Relaxed structures from a DFT study of SiMe3(NMe2) adsorbed on hydroxylated bixbyite In2O3(111), with 3.4 bridging OH per nm²

They can include metastable forms and reference structures, such as a clean host or a free molecule. Learned potentials proposed many of the starting structures, and made any amorphous part.

A slab (C5H27In48NO78Si), relaxed in r2SCAN+rVV10 with the first 49 atoms held:
160
Lattice="14.3236 0 0 -7.1618 12.4046 0 0 0 32" pbc="T T F"
H 4.276 0.312 5.001
H 11.913 3.546 5
H 5.291 8.563 5
H 0.086 6.326 5.257
H -1.729 9.163 5.256
H 1.632 9.319 5.257
O 4.125 0.157 5.938
O 12.12 3.493 5.937
O 5.232 8.755 5.94
O -0.043 6.332 6.211
O 1.694 9.202 6.211
O -1.659 9.272 6.21
O 3.449 5.996 6.622
O -3.696 6.417 6.621
O 0.241 12.394 6.621
O 8.838 3.029 6.812
O 5.363 3.233 6.812
O 7.277 6.14 6.812
O 10.528 0.131 6.859
O 2.008 3.218 6.858
O 8.942 9.053 6.859
In -1.904 5.331 7.169
In 3.492 8.091 7.17
In -1.595 11.385 7.169
In 3.666 1.933 7.328
In 7.031 1.986 7.265
In 10.812 2.209 7.328
In 9.084 5.096 7.264
In 5.364 5.319 7.264
In 7 8.26 7.328
In -0.003 8.269 7.389
In 1.7 5.216 7.525
In -3.497 8.32 7.525
In 1.79 11.269 7.525
In 0.347 2.245 7.673
In -5.394 10.978 7.673
In 5.04 11.583 7.672
O 1.87 0.644 7.817
O 12.826 1.298 7.816
O 6.782 10.46 7.818
O -0.257 4.351 8.133
O 3.517 10.007 8.134
O -3.268 10.448 8.133
O 5.279 0.783 8.196
O 11.002 4.181 8.196
O 5.197 7.437 8.195
O -1.653 7.294 8.305
O 1.667 7.327 8.305
O -0.021 10.185 8.306
O 7.318 2.247 9.323
O 5.462 4.942 9.322
O 8.722 5.22 9.327
O 10.555 1.847 9.518
O 3.481 2.34 9.518
O 7.446 8.221 9.528
O 1.941 4.888 9.688
O -3.908 8.284 9.69
O 1.966 11.634 9.694
O 0.292 2.021 9.847
O -5.562 11.14 9.848
O 5.243 11.64 9.857
In 2.058 0.872 10.163
In 5.42 1.277 10.203
In 12.535 1.345 10.161
In 10.508 4.057 10.204
In 5.571 7.074 10.201
In 6.878 10.191 10.167
In 0.005 4.141 10.307
In -3.58 10.336 10.309
In 8.764 1.196 10.44
In 7.167 4.136 10.362
In 3.824 4.215 10.436
In -2.059 7.4 10.45
In 3.553 10.316 10.354
In 1.793 6.939 10.464
In 8.902 6.992 10.463
In 0.287 10.474 10.472
O -0.297 6.256 10.76
O 1.885 9.018 10.849
O -1.6 9.537 10.77
O -1.929 3.391 10.942
O -3.265 12.385 10.945
O 5.19 9.04 10.952
O 6.879 0.044 11.124
O 10.843 5.938 11.134
O 3.778 6.409 11.108
O 5.614 3.033 11.368
O 8.893 3.34 11.367
O 6.994 6.034 11.379
O 12.652 0.947 12.298
O 1.654 0.979 12.309
O 7.181 10.48 12.312
O 9.149 0.852 12.43
O 3.34 4.046 12.434
O 0.271 3.949 12.487
O 9.018 7.491 12.466
O -3.879 10.2 12.487
O 3.576 10.629 12.568
O 1.509 6.922 12.787
O -1.862 7.636 12.8
O 0.375 10.235 12.828
In -0.359 6.03 12.924
In -1.766 9.706 12.939
In -1.688 3.059 13.103
In 2.055 9.03 13.138
In 5.354 9.405 13.106
In -3.671 12.345 13.108
In 0.001 0.002 13.206
In 7.341 0.024 13.304
In 3.521 6.019 13.281
In 10.652 6.354 13.324
In 10.848 0.186 13.441
In 1.901 2.923 13.447
In 8.976 2.965 13.431
In 5.247 3.15 13.436
In 7.282 6.29 13.45
In 8.749 9.302 13.463
O -2.006 5.062 13.772
O 3.827 8.078 13.772
O -1.781 11.629 13.771
O 7.072 2.125 13.892
O 8.962 5.057 13.895
O 5.479 5.215 13.898
O 3.687 1.835 14.043
O 10.897 2.281 14.033
O 6.912 8.304 14.057
O 0.031 1.948 14.392
O -5.488 11.41 14.399
O 5.492 11.508 14.389
O 2.238 4.715 14.727
O -4.104 8.133 14.705
O 1.945 12.115 14.786
H -0.448 7.545 15.037
H -0.105 1.955 15.345
H -0.404 9.919 15.256
H 5.516 11.375 15.343
H 1.015 6.55 15.364
H -5.417 11.525 15.353
H 9.043 0.343 15.511
H 2.681 4.535 15.563
H -4.276 7.959 15.635
C 0.424 7.406 15.693
N 1.229 8.64 15.692
H 3.92 6.654 16.004
H 4.632 9.439 15.983
C 0.33 9.756 16.049
H 3.366 10.697 16.006
H 0.896 10.681 16.145
C 3.818 9.874 16.567
H 0.012 7.187 16.689
C 3.376 6.869 16.925
Si 2.562 8.542 16.899
H -0.218 9.549 16.975
H 2.669 6.064 17.135
H 4.221 10.266 17.504
H 4.111 6.879 17.735
C 1.816 8.813 18.601
H 1.466 9.836 18.748
H 0.98 8.141 18.808
H 2.582 8.617 19.356

A slab (C5H27In48NO78Si), relaxed in r2SCAN+rVV10 with the first 49 atoms held:
160
Lattice="14.3236 0 0 -7.1618 12.4046 0 0 0 32" pbc="T T F"
H 4.276 0.312 5.001
H 11.913 3.546 5
H 5.291 8.563 5
H 0.086 6.326 5.257
H -1.729 9.163 5.256
H 1.632 9.319 5.257
O 4.125 0.157 5.938
O 12.12 3.493 5.937
O 5.232 8.755 5.94
O -0.043 6.332 6.211
O 1.694 9.202 6.211
O -1.659 9.272 6.21
O 3.449 5.996 6.622
O -3.696 6.417 6.621
O 0.241 12.394 6.621
O 8.838 3.029 6.812
O 5.363 3.233 6.812
O 7.277 6.14 6.812
O 10.528 0.131 6.859
O 2.008 3.218 6.858
O 8.942 9.053 6.859
In -1.904 5.331 7.169
In 3.492 8.091 7.17
In -1.595 11.385 7.169
In 3.666 1.933 7.328
In 7.031 1.986 7.265
In 10.812 2.209 7.328
In 9.084 5.096 7.264
In 5.364 5.319 7.264
In 7 8.26 7.328
In -0.003 8.269 7.389
In 1.7 5.216 7.525
In -3.497 8.32 7.525
In 1.79 11.269 7.525
In 0.347 2.245 7.673
In -5.394 10.978 7.673
In 5.04 11.583 7.672
O 1.87 0.644 7.817
O 12.826 1.298 7.816
O 6.782 10.46 7.818
O -0.257 4.351 8.133
O 3.517 10.007 8.134
O -3.268 10.448 8.133
O 5.279 0.783 8.196
O 11.002 4.181 8.196
O 5.197 7.437 8.195
O -1.653 7.294 8.305
O 1.667 7.327 8.305
O -0.021 10.185 8.306
O 7.314 2.245 9.329
O 5.446 4.945 9.329
O 8.718 5.211 9.328
O 10.55 1.844 9.525
O 3.48 2.342 9.523
O 7.446 8.218 9.527
O 1.941 4.884 9.688
O -3.908 8.279 9.689
O 1.96 11.644 9.691
O 0.29 2.023 9.848
O -5.559 11.137 9.848
O 5.261 11.644 9.845
In 2.057 0.872 10.166
In 5.416 1.28 10.206
In 12.535 1.344 10.165
In 10.505 4.048 10.207
In 5.559 7.071 10.207
In 6.886 10.187 10.173
In 0 4.143 10.31
In -3.58 10.332 10.312
In 3.574 10.336 10.315
In 7.158 4.134 10.365
In 8.76 1.198 10.462
In 3.816 4.214 10.462
In 1.785 6.926 10.454
In 8.9 6.987 10.461
In -2.062 7.394 10.452
In 0.268 10.487 10.456
O -0.295 6.26 10.77
O 1.891 9.024 10.777
O -1.603 9.529 10.774
O -3.261 12.381 10.946
O -1.93 3.385 10.95
O 5.193 9.038 10.951
O 6.877 0.046 11.134
O 10.842 5.931 11.133
O 3.76 6.422 11.135
O 5.6 3.038 11.376
O 8.887 3.331 11.375
O 6.99 6.031 11.377
O 12.63 0.927 12.3
O 1.657 0.976 12.302
O 7.179 10.494 12.32
O 9.13 0.849 12.466
O 0.275 3.976 12.48
O 3.322 4.059 12.463
O 9.018 7.485 12.463
O -3.878 10.194 12.486
O 3.604 10.661 12.493
O 1.486 6.975 12.817
O -1.872 7.624 12.811
O 0.369 10.204 12.812
In -0.36 6.039 12.947
In 2.109 9.084 12.956
In -1.768 9.69 12.953
In -1.671 3.04 13.108
In 5.36 9.415 13.113
In -3.678 12.343 13.108
In -0.004 0.018 13.218
In 7.328 0.005 13.327
In 3.493 6.045 13.327
In 10.646 6.344 13.326
In 8.96 2.953 13.445
In 5.226 3.159 13.447
In 7.277 6.286 13.449
In 10.836 0.176 13.459
In 1.875 2.928 13.465
In 8.749 9.3 13.459
O -2.01 5.048 13.782
O 3.785 8.136 13.775
O -1.786 11.615 13.776
O 7.049 2.12 13.895
O 8.954 5.049 13.898
O 5.464 5.229 13.897
O 10.892 2.275 14.043
O 6.911 8.3 14.042
O 3.667 1.836 14.057
O 0.013 1.948 14.351
O -5.48 11.41 14.395
O 5.458 11.462 14.408
O 2.206 4.769 14.736
O -4.12 8.124 14.705
O 1.931 11.911 14.706
H -0.196 2.015 15.333
H -5.393 11.52 15.348
H 5.519 11.346 15.362
H 2.594 4.623 15.604
H -4.285 7.962 15.639
H 1.867 12.098 15.646
H -1.388 4.155 16.062
H 11.667 2.134 16.247
H 2.474 2.051 16.349
H 0.284 4.222 16.611
H 7.392 11.976 16.611
N -0.681 2.373 16.945
C -0.707 3.839 16.86
C 12.282 1.847 17.107
H 12.304 0.757 17.164
C 2.232 2.278 17.393
H 2.315 3.358 17.54
C -6.71 12.195 17.66
H -1.046 4.302 17.797
Si 0.568 1.641 17.94
H -5.765 11.707 17.916
H 3.013 1.817 18.004
H 11.802 2.224 18.02
H 6.836 11.725 18.265
C 0.312 2.02 19.753
H 0.385 3.092 19.951
H -0.667 1.683 20.099
H 1.068 1.523 20.366

A slab (C5H27In48NO78Si), relaxed in r2SCAN+rVV10 with the first 49 atoms held:
160
Lattice="14.3236 0 0 -7.1618 12.4046 0 0 0 32" pbc="T T F"
H 4.276 0.312 5.001
H 11.913 3.546 5
H 5.291 8.563 5
H 0.086 6.326 5.257
H -1.729 9.163 5.256
H 1.632 9.319 5.257
O 4.125 0.157 5.938
O 12.12 3.493 5.937
O 5.232 8.755 5.94
O -0.043 6.332 6.211
O 1.694 9.202 6.211
O -1.659 9.272 6.21
O 3.449 5.996 6.622
O -3.696 6.417 6.621
O 0.241 12.394 6.621
O 8.838 3.029 6.812
O 5.363 3.233 6.812
O 7.277 6.14 6.812
O 10.528 0.131 6.859
O 2.008 3.218 6.858
O 8.942 9.053 6.859
In -1.904 5.331 7.169
In 3.492 8.091 7.17
In -1.595 11.385 7.169
In 3.666 1.933 7.328
In 7.031 1.986 7.265
In 10.812 2.209 7.328
In 9.084 5.096 7.264
In 5.364 5.319 7.264
In 7 8.26 7.328
In -0.003 8.269 7.389
In 1.7 5.216 7.525
In -3.497 8.32 7.525
In 1.79 11.269 7.525
In 0.347 2.245 7.673
In -5.394 10.978 7.673
In 5.04 11.583 7.672
O 1.87 0.644 7.817
O 12.826 1.298 7.816
O 6.782 10.46 7.818
O -0.257 4.351 8.133
O 3.517 10.007 8.134
O -3.268 10.448 8.133
O 5.279 0.783 8.196
O 11.002 4.181 8.196
O 5.197 7.437 8.195
O -1.653 7.294 8.305
O 1.667 7.327 8.305
O -0.021 10.185 8.306
O 7.313 2.245 9.329
O 5.449 4.945 9.328
O 8.719 5.213 9.329
O 10.552 1.844 9.527
O 3.481 2.342 9.524
O 7.447 8.216 9.525
O 1.941 4.882 9.69
O -3.907 8.279 9.69
O 1.958 11.646 9.69
O 0.289 2.022 9.846
O -5.559 11.139 9.848
O 5.26 11.647 9.847
In 2.056 0.873 10.167
In 5.413 1.279 10.208
In 12.537 1.344 10.173
In 10.502 4.05 10.207
In 5.561 7.07 10.206
In 6.884 10.184 10.166
In -0.002 4.14 10.311
In -3.58 10.332 10.312
In 3.572 10.337 10.313
In 7.161 4.135 10.366
In 8.759 1.199 10.463
In 3.819 4.216 10.459
In 1.785 6.926 10.454
In 8.901 6.99 10.467
In -2.059 7.394 10.454
In 0.268 10.489 10.454
O -0.294 6.254 10.771
O 1.889 9.025 10.775
O -1.601 9.53 10.771
O 5.187 9.035 10.945
O -1.935 3.385 10.951
O -3.268 12.382 10.955
O 6.874 0.046 11.135
O 10.839 5.933 11.134
O 3.762 6.421 11.133
O 5.603 3.038 11.376
O 8.887 3.331 11.378
O 6.993 6.034 11.378
O 12.654 0.938 12.32
O 1.649 0.995 12.303
O 7.171 10.48 12.302
O 9.13 0.848 12.466
O 0.267 3.958 12.485
O 3.334 4.066 12.462
O 9.018 7.495 12.47
O -3.87 10.184 12.486
O 3.602 10.664 12.489
O 1.49 6.977 12.81
O -1.863 7.624 12.805
O 0.37 10.207 12.812
In -1.763 9.691 12.949
In -0.352 6.035 12.951
In 2.11 9.086 12.954
In -1.691 3.053 13.114
In 5.361 9.413 13.108
In -3.695 12.329 13.118
In -7.152 12.398 13.217
In 7.328 0.005 13.327
In 3.5 6.05 13.327
In 10.651 6.35 13.325
In 8.963 2.954 13.45
In 5.234 3.162 13.446
In 10.836 0.175 13.463
In 1.89 2.935 13.451
In 7.282 6.293 13.451
In 8.747 9.313 13.468
O -2.008 5.056 13.777
O 3.786 8.14 13.775
O -1.789 11.613 13.784
O 7.052 2.119 13.901
O 8.957 5.052 13.896
O 5.47 5.233 13.897
O 10.89 2.267 14.043
O 3.676 1.831 14.054
O 6.912 8.305 14.053
O 0.03 1.961 14.392
O -5.5 11.414 14.368
O 5.457 11.448 14.4
O 2.189 4.774 14.707
O -4.101 8.119 14.713
O 1.93 11.905 14.707
H -0.083 1.979 15.348
H 5.51 11.308 15.352
H -5.405 11.537 15.357
H 2.456 4.681 15.626
H -4.253 7.913 15.639
H 1.871 12.125 15.641
H 2.601 1.925 16.125
H -3.254 10.712 16.168
H 4.014 0.035 16.494
H 13.774 0.323 16.5
H -5.265 9.486 16.703
C -3.515 11.492 16.89
N -4.971 11.535 17.062
C 2.31 2.056 17.173
H 1.632 2.912 17.248
C -5.487 10.232 17.473
C 13.99 0.498 17.558
H 7.753 10.266 17.592
H 3.22 2.315 17.719
H -0.797 1.448 17.838
H -2.992 11.27 17.831
Si 1.512 0.529 17.884
H 6.322 12.122 18.131
H -5.045 9.883 18.417
C 1.802 0.445 19.729
H 2.869 0.416 19.96
H 1.384 1.324 20.228
H -5.825 11.968 20.175

A slab (C5H27In48NO78Si), relaxed in r2SCAN+rVV10 with the first 49 atoms held:
160
Lattice="14.3236 0 0 -7.1618 12.4046 0 0 0 32" pbc="T T F"
H 4.276 0.312 5.001
H 11.913 3.546 5
H 5.291 8.563 5
H 0.086 6.326 5.257
H -1.729 9.163 5.256
H 1.632 9.319 5.257
O 4.125 0.157 5.938
O 12.12 3.493 5.937
O 5.232 8.755 5.94
O -0.043 6.332 6.211
O 1.694 9.202 6.211
O -1.659 9.272 6.21
O 3.449 5.996 6.622
O -3.696 6.417 6.621
O 0.241 12.394 6.621
O 8.838 3.029 6.812
O 5.363 3.233 6.812
O 7.277 6.14 6.812
O 10.528 0.131 6.859
O 2.008 3.218 6.858
O 8.942 9.053 6.859
In -1.904 5.331 7.169
In 3.492 8.091 7.17
In -1.595 11.385 7.169
In 3.666 1.933 7.328
In 7.031 1.986 7.265
In 10.812 2.209 7.328
In 9.084 5.096 7.264
In 5.364 5.319 7.264
In 7 8.26 7.328
In -0.003 8.269 7.389
In 1.7 5.216 7.525
In -3.497 8.32 7.525
In 1.79 11.269 7.525
In 0.347 2.245 7.673
In -5.394 10.978 7.673
In 5.04 11.583 7.672
O 1.87 0.644 7.817
O 12.826 1.298 7.816
O 6.782 10.46 7.818
O -0.257 4.351 8.133
O 3.517 10.007 8.134
O -3.268 10.448 8.133
O 5.279 0.783 8.196
O 11.002 4.181 8.196
O 5.197 7.437 8.195
O -1.653 7.294 8.305
O 1.667 7.327 8.305
O -0.021 10.185 8.306
O 7.313 2.247 9.328
O 5.446 4.945 9.329
O 8.719 5.212 9.328
O 10.551 1.845 9.525
O 3.481 2.342 9.524
O 7.447 8.218 9.527
O 1.941 4.882 9.689
O -3.908 8.279 9.69
O 1.959 11.646 9.69
O 0.29 2.021 9.848
O -5.559 11.138 9.848
O 5.261 11.645 9.846
In 2.058 0.872 10.167
In 5.416 1.282 10.206
In 12.535 1.345 10.167
In 10.506 4.05 10.208
In 5.561 7.071 10.206
In 6.887 10.187 10.173
In 0 4.139 10.313
In -3.58 10.332 10.312
In 3.573 10.334 10.311
In 7.159 4.136 10.365
In 8.759 1.2 10.459
In 3.816 4.214 10.464
In 1.784 6.925 10.453
In 8.901 6.988 10.462
In -2.06 7.394 10.453
In 0.267 10.489 10.455
O -0.296 6.255 10.77
O 1.888 9.024 10.772
O -1.603 9.53 10.774
O -3.261 12.381 10.946
O -1.931 3.385 10.955
O 5.194 9.037 10.951
O 6.877 0.048 11.133
O 10.843 5.932 11.134
O 3.761 6.422 11.132
O 5.599 3.04 11.377
O 8.888 3.335 11.375
O 6.991 6.032 11.377
O 12.633 0.932 12.304
O 1.658 0.975 12.303
O 7.18 10.493 12.319
O 9.132 0.857 12.461
O 0.275 3.965 12.488
O 3.321 4.062 12.466
O 9.02 7.484 12.465
O -3.879 10.195 12.488
O 3.596 10.658 12.484
O 1.486 6.978 12.805
O -1.868 7.624 12.81
O 0.369 10.207 12.809
In -0.355 6.036 12.947
In 2.107 9.083 12.951
In -1.767 9.691 12.953
In -1.672 3.041 13.118
In 5.359 9.415 13.113
In -3.676 12.343 13.108
In -0.003 0.015 13.219
In 7.33 0.007 13.327
In 3.495 6.049 13.321
In 10.651 6.345 13.326
In 10.833 0.17 13.449
In 8.965 2.953 13.446
In 5.23 3.161 13.449
In 7.28 6.286 13.449
In 1.882 2.923 13.471
In 8.749 9.299 13.462
O -2.006 5.051 13.783
O 3.784 8.139 13.775
O -1.785 11.616 13.775
O 7.053 2.122 13.896
O 8.958 5.048 13.9
O 5.466 5.232 13.895
O 6.911 8.299 14.042
O 3.673 1.836 14.053
O 10.896 2.268 14.055
O 0.023 1.938 14.37
O -5.485 11.409 14.4
O 5.445 11.451 14.391
O 2.189 4.794 14.72
O -4.118 8.125 14.706
O 1.927 11.912 14.704
H 5.479 11.345 15.348
H -0.147 1.965 15.356
H -5.393 11.527 15.351
H 2.515 4.731 15.622
H -4.279 7.965 15.64
H 1.878 12.183 15.625
H 11.327 1.213 16.113
H -0.648 4.24 16.138
H 12.161 3.393 16.428
H 7.15 11.773 16.502
H 1.444 3.248 16.741
C -1.179 3.601 16.852
N -0.429 2.356 17.051
C 11.361 0.891 17.16
H 3.836 12.266 17.229
C 0.937 2.636 17.493
H 1.504 1.711 17.605
C 6.926 11.896 17.566
H 10.653 1.525 17.702
H -1.302 4.17 17.785
Si 13.076 1.038 17.878
H 6.388 11.004 17.898
H -6.446 11.913 18.103
H 0.967 3.182 18.447
C 12.988 1.341 19.721
H 12.454 2.268 19.943
H 12.456 0.53 20.224
H -0.343 1.41 20.171
